Relaxed structures from a DFT study of interstitial C in a stack of amorphous HfO2 between TiN(001) electrodes with 5.2 more O per nm²

They can include metastable forms and reference structures, such as a clean host or a free molecule. Learned potentials proposed many of the starting structures, and made any amorphous part.

A periodic cell (CHf53N65O118Ti65), relaxed in r2SCAN:
302
Lattice="10.79 0 0 0 10.79 0 0.7237 -0.3621 28.615" pbc="T T T"
Ti 10.094 3.123 0.041
N 2.107 10.207 0.021
Ti 4.353 10.666 0.018
N 3.905 1.905 0.119
N 9.686 5.204 0.08
N 3.01 6.067 0.1
N 7.217 6.873 0.115
Ti 2.492 8.161 0.052
N 8.869 9.367 0.109
N 6.357 0.251 0.193
N 10.475 1.083 0.221
N 7.996 2.714 0.22
N 1.369 3.534 0.19
N 5.552 4.394 0.167
N 0.527 7.705 0.156
N 4.775 8.57 0.16
Ti 6.402 0.261 2.23
N 8.433 0.644 2.22
Ti 10.466 1.023 2.24
N 1.791 1.478 2.177
Ti 3.913 1.905 2.219
N 5.95 2.309 2.212
Ti 7.987 2.714 2.226
N 10.087 3.14 2.196
Ti 1.39 3.536 2.245
N 3.461 3.974 2.165
Ti 5.547 4.369 2.221
N 7.616 4.802 2.188
Ti 9.679 5.233 2.243
N 0.96 5.631 2.182
Ti 3.025 6.047 2.216
N 5.123 6.472 2.179
Ti 7.227 6.887 2.236
N 9.261 7.297 2.19
Ti 0.494 7.737 2.219
N 2.613 8.138 2.156
Ti 4.731 8.552 2.194
N 6.799 8.961 2.19
Ti 8.877 9.375 2.19
N 0.118 9.787 2.247
Ti 2.144 10.211 2.207
N 4.279 10.617 2.166
Ti 1.789 1.472 4.308
N 3.875 1.894 4.325
Ti 5.959 2.301 4.347
N 8.02 2.717 4.35
Ti 10.086 3.126 4.314
N 1.382 3.555 4.34
Ti 3.467 3.962 4.299
N 5.535 4.381 4.32
Ti 7.611 4.796 4.329
N 9.681 5.218 4.324
Ti 0.96 5.633 4.31
N 3.043 6.046 4.303
Ti 5.12 6.467 4.324
N 7.197 6.881 4.323
N 0.549 7.711 4.333
Ti 2.631 8.138 4.304
N 4.705 8.544 4.317
Ti 6.782 8.963 4.33
N 2.208 10.203 4.313
Ti 4.285 10.616 4.286
N 6.367 0.236 4.36
Ti 8.44 0.646 4.367
N 10.507 1.065 4.359
Ti 9.265 7.311 4.357
N 8.846 9.373 4.37
Ti 0.122 9.789 4.379
Ti 3.862 1.89 6.449
Ti 1.396 3.545 6.429
N 3.462 3.96 6.448
Ti 5.535 4.339 6.408
Ti 9.702 5.183 6.415
Ti 3.026 6.013 6.389
N 5.117 6.45 6.443
Ti 7.203 6.881 6.415
Ti 0.562 7.705 6.439
N 2.632 8.125 6.449
Ti 4.704 8.574 6.433
Ti 2.255 10.236 6.423
N 4.291 10.618 6.429
Ti 6.331 0.24 6.506
N 8.435 0.663 6.504
Ti 10.525 1.101 6.472
N 1.803 1.491 6.465
N 5.944 2.301 6.476
Ti 8.032 2.702 6.476
N 10.104 3.139 6.463
N 7.608 4.795 6.462
N 0.972 5.626 6.455
N 9.275 7.293 6.492
N 6.761 8.952 6.497
N 10.939 9.794 6.505
Ti 8.821 9.4 6.599
N 3.027 6.012 8.441
N 10.572 1.092 8.528
N 3.846 1.906 8.501
N 8.004 2.758 8.504
N 1.412 3.557 8.549
N 5.567 4.34 8.485
N 9.674 5.221 8.467
N 7.19 6.866 8.477
N 0.602 7.713 8.525
N 4.653 8.518 8.503
N 2.256 10.231 8.492
N 6.305 0.263 8.555
Ti 5.118 6.393 8.561
Ti 2.69 8.097 8.642
C 8.849 9.372 8.627
Ti 7.613 4.791 8.709
Ti 9.273 7.198 8.656
Ti 0.277 9.848 8.655
Ti 5.938 2.315 8.811
Ti 1.02 5.617 8.755
Ti 6.687 8.904 8.81
Ti 8.422 0.68 8.943
Ti 1.789 1.539 8.886
Ti 10.1 3.167 8.9
Ti 3.452 3.952 8.877
Ti 4.236 -0.081 9.043
N 8.281 9.573 9.829
O 4.989 6.03 10.355
O 0.772 5.796 10.514
O 2.708 7.973 10.501
O 0.338 9.773 10.506
O 8.765 1.194 10.62
O 5.751 2.427 10.584
O 10.079 3.52 10.574
O 3.68 3.767 10.645
O 7.649 4.889 10.578
O 9.418 7.3 10.551
O 4.138 0.253 10.731
O 1.799 1.459 10.737
O 6.172 8.401 10.733
Hf 0.709 7.83 11.308
Hf 5.8 4.367 11.385
Hf 9.638 5.278 11.631
Hf 4.452 7.571 11.617
Hf 7.952 8.545 11.769
Hf 3.68 2.016 12.015
Hf 0.905 0.175 12.129
O 7.346 10.487 12.362
Hf 8.405 1.429 12.532
O 7.211 3.006 12.602
O 9.767 8.996 12.643
O 5.523 6.088 12.719
O 10.89 6.577 12.737
O 1.611 9.125 12.664
O 8.303 6.537 12.779
O 2.965 6.795 12.891
O 2.328 3.451 13.037
O 4.773 3.651 13.048
O 4.524 8.98 13.033
O 10.415 1.405 13.059
O 2.477 0.838 13.188
O 9.934 4.149 13.191
O 4.916 1.171 13.602
O 7.057 8.358 13.719
Hf 3.31 5.141 13.942
Hf 6.096 10.132 14.016
Hf 0.619 3.268 14.134
Hf 9.69 7.558 14.094
Hf 2.82 8.609 14.262
Hf 6.65 6.372 14.406
O 7.455 1.13 14.496
Hf 6.22 2.839 14.464
O 7.354 4.518 14.742
O 1.561 4.937 14.998
O 0.752 7.826 14.982
Hf 3.289 0.942 15.214
O 4.883 5.255 15.229
O 4.377 9.881 15.266
O 1.867 10.119 15.279
O 8.542 6.529 15.542
O 3.162 7.027 15.521
O 9.23 8.95 15.514
O 1.673 2.111 15.597
O 10.113 3.333 15.835
O 10.071 0.683 15.884
O 4.716 2.421 15.899
O 6.818 9.957 16.015
O 6.157 7.358 16.178
Hf 10.982 9.578 16.307
Hf 8.673 4.566 16.381
Hf 8.173 0.75 16.541
O 7.34 2.741 16.461
Hf 1.327 6.495 16.529
Hf 7.874 8.24 17.038
Hf 4.541 6.401 17.073
O 3.526 0.441 17.22
Hf 11.124 2.029 17.157
O 10.453 5.53 17.187
Hf 5.066 9.831 17.311
O 0.581 8.044 17.551
Hf 5.641 2.757 17.705
O 4.012 8.251 17.726
O 8.962 9.908 17.775
O 0.761 0.092 17.868
O 6.431 0.798 17.924
O 5.739 4.764 17.855
O 2.702 5.821 17.884
O 9.322 1.691 18.151
O 8.155 6.698 18.286
O 8.379 4.335 18.354
O 6.494 8.876 18.504
O 1.733 2.253 18.613
Hf 2.628 0.435 19.052
Hf 9.933 5.934 19.1
O 4.499 2.037 19.25
O 10.657 3.95 19.419
O 4.912 6.474 19.382
Hf 10.065 10.498 19.421
O 4.534 10.247 19.458
Hf 6.854 5.483 19.591
O 6.784 2.854 19.669
Hf 8.857 2.869 19.86
O 9.672 8.355 19.877
Hf 6.265 0.663 20
Hf 2.908 6.114 19.998
O 0.908 6.54 20.011
O 1.305 9.908 19.982
O 2.946 4.117 20.171
Hf 5.241 8.364 20.237
O 8.297 0.675 20.35
O 10.576 1.523 20.479
Hf 1.25 2.987 20.57
O 8.668 5.087 20.634
O 7.132 7.294 20.592
O 3.05 8.016 20.785
O 2.629 1.373 20.872
Hf 4.466 3.042 21.034
Hf 0.773 8.324 21.074
O 5.659 4.665 21.333
O 6.411 9.757 21.278
Hf 8.48 8.47 21.611
O 10.144 9.904 21.561
O 5.505 1.426 21.768
O 8.901 2.894 21.972
O 0.597 4.301 22.039
O 2.984 5.915 22.145
O 9.873 7.147 22.151
O 5.215 7.427 22.158
Hf 9.567 0.97 22.352
O 3.849 9.998 22.405
O 3.092 2.985 22.618
Hf 9.438 4.998 22.651
Hf 2.719 0.829 22.866
O 0.693 1.395 23.007
O 1.398 8.369 23.02
O 8.154 10.301 22.958
Hf 3.466 7.86 23.057
Hf 5.781 -0.182 23.168
Hf 5.867 5.625 23.155
O 7.731 5.985 23.201
Hf 2.018 4.729 23.462
O 4.224 1.117 24.248
O 6.405 3.761 24.227
O 10.903 5.734 24.184
O 6.823 1.11 24.395
O 9.292 3.891 24.411
O 3.942 4.533 24.415
O 6.588 9.18 24.443
O 9.434 1.189 24.527
O 1.859 -0.05 24.567
O 2.417 6.625 24.619
O 4.97 6.805 24.577
O 9.662 8.838 24.614
Hf 11.227 7.713 24.745
O 4.056 9.092 24.667
O 1.216 3.346 24.846
Hf 4.853 2.825 25.082
Hf 8.304 10.17 25.105
Hf 11.394 1.447 25.207
Hf 7.909 2.626 25.217
Hf 10.504 4.601 25.941
Hf 5.598 8.265 25.945
Hf 3.679 5.786 26.067
Hf 2.973 9.939 26.084
O 1.241 8.837 26.355
O 6.224 2.52 26.545
O 10.182 6.658 26.563
O 10.247 -0.189 26.727
O 2.276 1.046 26.742
O 8.078 0.995 26.739
O 8.489 4.195 26.729
O 7.52 8.807 26.722
O 10.65 2.666 26.802
O 4.034 3.775 26.757
O 1.701 5.241 26.751
O 5.7 6.247 26.794
O 3.602 7.811 26.81
O 4.962 10.145 26.785
Ti 11.367 9.559 28.023
Ti 9.138 0.394 28.208
Ti 6.736 1.902 28.207
Ti 10.02 6.867 28.361
Ti 8.301 4.424 28.514
Ti 7.546 8.609 28.544
Ti 2.464 1.142 28.576
Ti 4.198 3.571 28.589
Ti 1.692 5.233 28.584
Ti 5.898 6.108 28.585

A periodic cell (CHf53N65O118Ti65), relaxed in r2SCAN:
302
Lattice="10.79 0 0 0 10.79 0 0.7237 -0.3621 28.615" pbc="T T T"
Ti 10.078 3.148 0.046
N 2.093 10.224 0.021
Ti 4.326 10.679 0.02
N 3.883 1.923 0.125
N 9.668 5.223 0.086
N 2.995 6.083 0.106
N 7.199 6.893 0.129
Ti 2.489 8.172 0.057
N 8.847 9.385 0.128
N 6.335 0.268 0.206
N 10.461 1.103 0.23
N 7.977 2.741 0.227
N 1.351 3.557 0.192
N 5.534 4.417 0.179
N 0.508 7.725 0.166
N 4.75 8.584 0.167
Ti 6.383 0.278 2.229
N 8.412 0.672 2.232
Ti 10.443 1.045 2.234
N 1.771 1.5 2.179
Ti 3.897 1.933 2.218
N 5.931 2.331 2.214
Ti 7.963 2.729 2.226
N 10.067 3.163 2.198
Ti 1.379 3.552 2.244
N 3.442 3.996 2.166
Ti 5.521 4.401 2.22
N 7.595 4.828 2.199
Ti 9.659 5.264 2.247
N 0.939 5.656 2.188
Ti 3.003 6.059 2.218
N 5.104 6.492 2.186
Ti 7.206 6.911 2.234
N 9.242 7.318 2.196
Ti 0.476 7.765 2.214
N 2.593 8.159 2.162
Ti 4.713 8.568 2.205
N 6.775 8.982 2.195
Ti 8.858 9.394 2.226
N 0.1 9.81 2.246
Ti 2.119 10.237 2.209
N 4.259 10.637 2.171
N 6.336 0.261 4.349
N 10.492 1.096 4.342
Ti 1.772 1.499 4.31
N 3.85 1.918 4.326
N 7.997 2.757 4.328
Ti 10.07 3.173 4.317
N 1.362 3.584 4.338
Ti 3.443 3.99 4.296
N 5.511 4.402 4.324
Ti 7.588 4.812 4.347
N 9.66 5.242 4.322
Ti 0.94 5.664 4.314
N 3.021 6.07 4.306
Ti 5.097 6.492 4.337
N 7.173 6.904 4.323
N 0.526 7.736 4.334
Ti 2.614 8.158 4.314
N 4.679 8.568 4.311
Ti 6.741 8.986 4.343
N 2.191 10.226 4.308
Ti 4.253 10.636 4.294
Ti 8.418 0.694 4.406
Ti 5.927 2.324 4.353
Ti 9.242 7.316 4.366
N 8.826 9.4 4.363
Ti 0.122 9.815 4.387
Ti 10.534 1.136 6.446
Ti 3.842 1.931 6.446
Ti 7.995 2.761 6.41
N 10.085 3.18 6.45
Ti 1.382 3.575 6.424
Ti 5.492 4.368 6.416
Ti 9.686 5.236 6.408
Ti 2.993 6.029 6.395
N 5.093 6.476 6.444
Ti 7.185 6.923 6.425
Ti 0.526 7.746 6.449
Ti 4.702 8.586 6.407
Ti 8.8 9.403 6.423
Ti 2.225 10.26 6.407
N 4.265 10.64 6.437
Ti 6.289 0.251 6.481
N 8.418 0.699 6.492
N 1.786 1.521 6.47
N 5.919 2.327 6.48
N 3.438 3.986 6.459
N 7.582 4.831 6.475
N 0.943 5.658 6.463
N 9.245 7.338 6.516
N 2.606 8.15 6.457
N 6.75 8.985 6.513
N 10.912 9.826 6.512
N 2.995 6.028 8.436
Ti 8.413 0.855 8.487
N 10.533 1.139 8.515
N 3.83 1.938 8.503
N 7.992 2.763 8.528
N 5.532 4.359 8.515
N 9.649 5.249 8.489
Ti 5.091 6.415 8.519
N 7.16 6.911 8.486
N 0.544 7.76 8.544
N 4.635 8.555 8.524
N 2.224 10.256 8.498
N 6.317 0.256 8.562
N 1.392 3.589 8.553
Ti 9.21 7.213 8.645
Ti 2.662 8.121 8.609
Ti 0.294 9.868 8.64
Ti 7.602 4.79 8.662
Ti 0.974 5.645 8.732
Ti 5.897 2.308 8.814
N 8.837 9.48 8.794
Ti 1.772 1.569 8.854
Ti 10.09 3.201 8.876
Ti 3.423 3.978 8.868
Ti 6.538 8.882 8.898
Ti 4.212 -0.078 8.999
C 8.517 9.823 10.071
O 8.69 0.319 10.424
O 4.952 6.101 10.351
O 0.696 5.763 10.506
O 9.336 7.289 10.548
O 2.643 7.961 10.495
O 0.338 9.784 10.514
O 5.72 2.421 10.608
O 9.936 3.367 10.588
O 7.608 4.884 10.575
O 4.153 0.206 10.71
O 1.876 1.491 10.713
O 3.68 3.813 10.653
O 6.165 8.398 10.696
Hf 5.739 4.438 11.278
Hf 0.641 7.819 11.278
Hf 9.618 5.203 11.614
Hf 4.337 7.574 11.618
Hf 7.886 8.366 11.841
Hf 3.791 1.982 11.959
Hf 1.037 0.17 12.082
O 7.214 10.325 12.349
Hf 8.423 1.13 12.517
O 7.395 2.746 12.563
O 5.441 6.055 12.733
O 10.861 6.565 12.713
O 9.655 8.923 12.665
O 1.568 9.082 12.664
O 8.282 6.424 12.803
O 10.415 1.263 12.919
O 2.947 6.774 12.908
O 4.919 3.597 13.007
O 4.499 8.961 13.032
O 2.449 3.396 13.052
O 2.59 0.799 13.171
O 10.048 4.137 13.181
O 5.007 1.103 13.593
O 7.011 8.245 13.768
Hf 3.43 5.088 13.871
Hf 6.074 10.037 14.045
Hf 9.688 7.483 14.115
Hf 0.73 3.319 14.16
Hf 2.794 8.594 14.279
O 7.591 0.96 14.448
Hf 6.353 2.692 14.383
Hf 6.619 6.288 14.442
O 7.354 4.437 14.694
O 1.667 4.942 14.966
O 0.755 7.796 14.974
Hf 3.34 0.928 15.203
O 4.871 5.276 15.255
O 4.375 9.837 15.291
O 1.869 10.117 15.273
O 8.528 6.451 15.544
O 9.232 8.892 15.524
O 1.73 2.095 15.591
O 3.184 7.108 15.598
O 4.804 2.382 15.846
O 10.188 3.307 15.818
O 10.115 0.65 15.863
O 6.824 9.912 16.034
O 6.176 7.317 16.218
Hf 8.707 4.495 16.345
Hf 10.994 9.545 16.301
O 7.411 2.653 16.395
Hf 8.226 0.673 16.54
Hf 1.364 6.484 16.53
Hf 11.168 1.987 17.15
Hf 4.552 6.396 17.118
Hf 7.886 8.197 17.065
O 3.557 0.438 17.216
O 10.478 5.505 17.153
Hf 5.093 9.825 17.331
O 0.622 8.022 17.55
Hf 5.694 2.735 17.669
O 5.784 4.742 17.832
O 4.069 8.241 17.843
O 9.005 9.876 17.763
O 0.794 0.054 17.857
O 6.463 0.774 17.917
O 2.714 5.802 17.895
O 9.367 1.653 18.142
O 8.422 4.292 18.312
O 8.186 6.668 18.313
O 6.537 8.871 18.52
O 1.743 2.22 18.628
Hf 2.643 0.411 19.047
Hf 9.967 5.875 19.079
O 4.533 2.057 19.216
O 10.693 3.927 19.426
O 4.926 6.424 19.396
Hf 10.089 10.489 19.428
O 4.562 10.26 19.462
O 6.83 2.84 19.637
Hf 6.876 5.454 19.59
Hf 8.893 2.846 19.853
O 9.669 8.39 19.878
Hf 6.291 0.66 19.992
Hf 2.906 6.106 20.013
O 0.907 6.536 20.01
O 1.312 9.902 19.994
O 2.944 4.108 20.148
Hf 5.246 8.344 20.217
O 8.32 0.658 20.343
O 10.595 1.511 20.488
Hf 1.28 2.96 20.618
O 8.683 5.056 20.614
O 7.136 7.271 20.59
O 3.056 8.013 20.785
O 2.672 1.343 20.863
Hf 4.461 3.034 21.011
Hf 0.767 8.315 21.086
O 5.67 4.635 21.334
O 6.421 9.744 21.266
Hf 8.473 8.473 21.596
O 10.157 9.901 21.589
O 5.53 1.435 21.748
O 8.907 2.882 21.965
O 0.586 4.309 22.037
O 2.984 5.909 22.142
O 9.863 7.143 22.133
O 5.215 7.412 22.148
Hf 9.575 0.965 22.361
O 3.872 9.994 22.417
O 3.024 2.996 22.556
Hf 9.433 4.993 22.648
Hf 2.723 0.818 22.869
O 0.702 1.41 23.002
O 1.399 8.364 23.026
O 8.135 10.316 22.959
Hf 5.808 -0.162 23.149
Hf 3.474 7.861 23.059
Hf 5.862 5.616 23.15
O 7.726 5.975 23.191
Hf 2.008 4.731 23.461
O 4.228 1.157 24.214
O 10.888 5.744 24.184
O 6.413 3.77 24.25
O 6.822 1.124 24.41
O 9.294 3.886 24.411
O 3.938 4.514 24.402
O 6.567 9.197 24.446
O 9.44 1.184 24.532
O 1.857 -0.041 24.572
O 2.41 6.615 24.614
O 4.962 6.804 24.571
O 9.651 8.843 24.61
O 4.02 9.082 24.685
Hf 11.219 7.72 24.756
O 1.215 3.358 24.852
Hf 4.869 2.83 25.104
Hf 8.295 10.175 25.115
Hf 11.397 1.463 25.213
Hf 7.918 2.629 25.237
Hf 10.495 4.617 25.944
Hf 5.578 8.274 25.945
Hf 3.67 5.786 26.062
Hf 2.949 9.936 26.102
O 1.223 8.838 26.366
O 6.233 2.531 26.57
O 10.167 6.673 26.566
O 10.242 -0.188 26.744
O 8.081 0.995 26.744
O 2.262 1.06 26.741
O 8.481 4.22 26.729
O 7.502 8.821 26.727
O 10.633 2.679 26.802
O 4.029 3.789 26.76
O 1.687 5.256 26.754
O 5.687 6.26 26.795
O 3.587 7.809 26.815
O 4.942 10.154 26.787
Ti 11.352 9.566 28.047
Ti 9.13 0.405 28.22
Ti 6.72 1.917 28.238
Ti 10 6.889 28.366
Ti 8.285 4.446 28.512
Ti 2.453 1.163 28.576
Ti 4.177 3.594 28.601
Ti 1.672 5.257 28.588
Ti 5.877 6.133 28.588
Ti 7.527 8.631 28.551

A periodic cell (CHf53N65O118Ti65), relaxed in r2SCAN:
302
Lattice="10.79 0 0 0 10.79 0 0.7237 -0.3621 28.615" pbc="T T T"
Ti 10.09 3.126 0.039
Ti 2.494 8.163 0.049
N 2.107 10.209 0.018
Ti 4.346 10.667 0.014
N 3.901 1.906 0.117
N 9.682 5.204 0.077
N 3.007 6.068 0.098
N 7.213 6.876 0.113
N 8.865 9.369 0.107
N 6.353 0.253 0.192
N 10.473 1.084 0.218
N 7.992 2.716 0.218
N 1.365 3.536 0.187
N 5.548 4.395 0.166
N 0.524 7.708 0.153
N 4.769 8.571 0.158
Ti 6.395 0.265 2.222
N 8.428 0.647 2.216
Ti 10.462 1.028 2.234
N 1.788 1.481 2.177
Ti 3.909 1.908 2.216
N 5.946 2.311 2.211
Ti 7.982 2.715 2.224
N 10.084 3.142 2.194
Ti 1.388 3.538 2.243
N 3.457 3.976 2.164
Ti 5.542 4.372 2.218
N 7.612 4.804 2.185
Ti 9.675 5.235 2.239
N 0.956 5.634 2.181
Ti 3.022 6.048 2.213
N 5.119 6.474 2.177
Ti 7.222 6.887 2.231
N 9.258 7.298 2.185
Ti 0.494 7.739 2.211
N 2.61 8.14 2.154
Ti 4.726 8.555 2.192
N 6.793 8.964 2.189
Ti 8.875 9.377 2.195
N 0.116 9.789 2.242
Ti 2.14 10.214 2.206
N 4.276 10.62 2.165
Ti 1.787 1.478 4.307
N 3.87 1.897 4.325
Ti 5.952 2.301 4.346
N 8.015 2.722 4.347
Ti 10.084 3.134 4.313
N 1.378 3.559 4.339
Ti 3.461 3.966 4.299
N 5.53 4.382 4.32
Ti 7.607 4.796 4.325
N 9.676 5.221 4.322
Ti 0.953 5.635 4.309
N 3.037 6.048 4.301
Ti 5.116 6.47 4.321
N 7.194 6.884 4.319
Ti 9.264 7.306 4.346
N 0.544 7.714 4.331
Ti 2.627 8.14 4.3
N 4.699 8.547 4.316
Ti 6.769 8.965 4.327
N 2.206 10.207 4.31
Ti 4.282 10.62 4.287
N 6.363 0.239 4.356
Ti 8.433 0.657 4.36
N 10.503 1.069 4.354
N 8.841 9.376 4.356
Ti 0.126 9.794 4.371
Ti 1.39 3.548 6.429
N 3.455 3.963 6.447
Ti 5.531 4.343 6.412
Ti 9.691 5.199 6.421
Ti 3.02 6.021 6.388
N 5.109 6.454 6.44
Ti 7.195 6.884 6.408
Ti 0.554 7.714 6.446
N 2.627 8.128 6.447
Ti 4.695 8.578 6.431
Ti 2.244 10.236 6.415
N 4.287 10.621 6.431
Ti 6.34 0.237 6.518
N 8.434 0.663 6.497
Ti 10.515 1.099 6.467
N 1.799 1.497 6.463
Ti 3.862 1.891 6.455
N 5.94 2.302 6.475
Ti 8.025 2.709 6.468
N 10.099 3.146 6.462
N 7.603 4.799 6.458
N 0.964 5.631 6.453
N 9.267 7.296 6.482
N 6.757 8.955 6.49
Ti 8.834 9.395 6.51
N 10.941 9.801 6.494
N 3.02 6.019 8.441
N 10.56 1.088 8.53
N 3.841 1.908 8.498
N 7.993 2.767 8.5
N 1.404 3.565 8.546
N 5.562 4.341 8.483
N 9.661 5.248 8.469
N 7.185 6.865 8.467
N 0.583 7.734 8.517
N 4.635 8.523 8.511
N 8.88 9.373 8.514
N 2.243 10.233 8.495
N 6.314 0.261 8.552
Ti 5.101 6.395 8.558
Ti 2.683 8.093 8.65
Ti 7.614 4.795 8.707
Ti 9.219 7.238 8.681
Ti 0.296 9.858 8.665
Ti 5.942 2.312 8.812
Ti 1.002 5.626 8.754
Ti 6.684 8.893 8.804
Ti 1.788 1.55 8.886
Ti 10.1 3.18 8.884
Ti 3.443 3.958 8.877
Ti 4.232 -0.093 9.034
Ti 8.444 0.692 8.951
C 8.37 9.514 9.755
O 4.996 6.036 10.354
O 0.779 5.794 10.515
O 2.703 7.969 10.506
O 0.368 9.766 10.513
O 8.714 1.22 10.619
O 5.737 2.426 10.588
O 10.078 3.514 10.563
O 3.679 3.777 10.645
O 7.648 4.887 10.577
O 9.443 7.269 10.571
O 4.139 0.242 10.722
O 1.811 1.465 10.736
O 6.165 8.41 10.738
Hf 0.712 7.816 11.337
Hf 5.801 4.37 11.384
Hf 9.641 5.258 11.638
Hf 4.449 7.574 11.618
Hf 7.954 8.518 11.763
Hf 3.696 2.017 12.007
Hf 0.931 0.172 12.13
O 7.375 10.471 12.369
Hf 8.414 1.425 12.548
O 7.213 3 12.604
O 9.782 8.961 12.636
O 5.514 6.085 12.723
O 1.62 9.121 12.678
O 8.303 6.517 12.783
O 10.895 6.545 12.755
O 2.961 6.797 12.894
O 10.425 1.384 13.05
O 2.336 3.448 13.037
O 4.778 3.648 13.047
O 4.531 8.976 13.038
O 2.498 0.836 13.186
O 9.93 4.113 13.188
O 4.932 1.166 13.598
O 7.061 8.345 13.726
Hf 3.318 5.139 13.939
Hf 6.107 10.124 14.014
Hf 0.633 3.27 14.141
Hf 9.692 7.543 14.099
Hf 2.829 8.606 14.271
Hf 6.649 6.365 14.409
O 7.463 1.125 14.498
Hf 6.224 2.833 14.463
O 7.356 4.512 14.744
O 1.567 4.935 14.998
O 0.755 7.822 14.984
Hf 3.298 0.939 15.213
O 4.884 5.25 15.231
O 4.386 9.88 15.268
O 1.873 10.118 15.28
O 8.539 6.521 15.548
O 3.167 7.025 15.528
O 9.235 8.94 15.515
O 1.677 2.104 15.596
O 10.121 3.333 15.84
O 10.073 0.679 15.883
O 4.719 2.417 15.898
O 6.824 9.952 16.016
O 6.157 7.355 16.181
Hf 10.987 9.574 16.304
Hf 8.674 4.56 16.384
Hf 8.177 0.744 16.544
O 7.344 2.735 16.463
Hf 1.331 6.495 16.534
Hf 7.877 8.234 17.039
Hf 4.544 6.396 17.078
O 3.531 0.437 17.221
Hf 11.127 2.025 17.157
O 10.453 5.533 17.189
Hf 5.071 9.828 17.312
O 0.598 8.049 17.552
Hf 5.644 2.752 17.706
O 4.02 8.246 17.739
O 8.966 9.902 17.774
O 0.765 0.089 17.867
O 6.433 0.793 17.925
O 5.743 4.758 17.854
O 2.706 5.814 17.885
O 9.325 1.686 18.152
O 8.154 6.692 18.289
O 8.383 4.33 18.356
O 6.5 8.875 18.507
O 1.735 2.25 18.614
Hf 2.63 0.432 19.051
Hf 9.932 5.928 19.103
O 4.5 2.034 19.251
O 10.658 3.946 19.42
O 4.913 6.466 19.385
Hf 10.068 10.494 19.42
O 4.536 10.245 19.459
Hf 6.854 5.476 19.592
O 6.785 2.85 19.669
Hf 8.858 2.863 19.861
O 9.673 8.35 19.875
Hf 6.265 0.659 20.001
Hf 2.908 6.109 19.999
O 0.909 6.535 20.01
O 1.306 9.906 19.982
O 2.945 4.113 20.173
Hf 5.242 8.359 20.232
O 8.297 0.67 20.349
O 10.577 1.519 20.479
Hf 1.25 2.983 20.572
O 8.667 5.081 20.636
O 7.132 7.288 20.593
O 3.049 8.012 20.784
O 2.63 1.37 20.873
Hf 4.465 3.038 21.035
Hf 0.774 8.32 21.072
O 5.66 4.66 21.335
O 6.409 9.753 21.278
Hf 8.479 8.466 21.61
O 10.144 9.899 21.561
O 5.505 1.422 21.769
O 8.9 2.888 21.973
O 0.595 4.298 22.039
O 2.983 5.912 22.145
O 9.872 7.143 22.149
O 5.214 7.424 22.156
Hf 9.566 0.965 22.351
O 3.846 9.995 22.404
O 3.091 2.982 22.619
Hf 9.437 4.995 22.651
Hf 2.717 0.826 22.866
O 0.692 1.394 23.006
O 1.397 8.366 23.019
O 8.154 10.298 22.957
Hf 3.465 7.858 23.054
Hf 5.778 -0.187 23.167
Hf 5.868 5.625 23.153
O 7.731 5.985 23.202
Hf 2.016 4.728 23.462
O 4.221 1.113 24.25
O 6.402 3.758 24.224
O 10.901 5.733 24.184
O 6.822 1.106 24.395
O 9.29 3.889 24.411
O 3.938 4.531 24.415
O 6.588 9.175 24.44
O 9.432 1.186 24.525
O 1.854 -0.053 24.566
O 2.415 6.624 24.617
O 4.968 6.803 24.576
O 9.661 8.837 24.612
Hf 11.225 7.712 24.744
O 4.056 9.091 24.665
O 1.214 3.344 24.847
Hf 4.85 2.823 25.08
Hf 8.303 10.169 25.103
Hf 11.391 1.446 25.205
Hf 7.906 2.624 25.215
Hf 10.501 4.601 25.94
Hf 5.596 8.264 25.942
Hf 3.677 5.785 26.065
Hf 2.971 9.938 26.081
O 1.239 8.837 26.355
O 6.221 2.52 26.543
O 10.178 6.659 26.562
O 10.244 -0.189 26.726
O 2.273 1.046 26.739
O 8.076 0.996 26.738
O 8.485 4.195 26.727
O 1.697 5.241 26.749
O 7.517 8.808 26.721
O 10.646 2.665 26.801
O 4.031 3.774 26.756
O 5.698 6.246 26.792
O 3.6 7.811 26.807
O 4.961 10.145 26.782
Ti 11.366 9.556 28.024
Ti 9.138 0.394 28.205
Ti 6.734 1.902 28.204
Ti 10.014 6.87 28.36
Ti 8.298 4.425 28.511
Ti 7.544 8.61 28.542
Ti 2.461 1.144 28.572
Ti 4.194 3.572 28.587
Ti 1.688 5.235 28.581
Ti 5.895 6.11 28.583
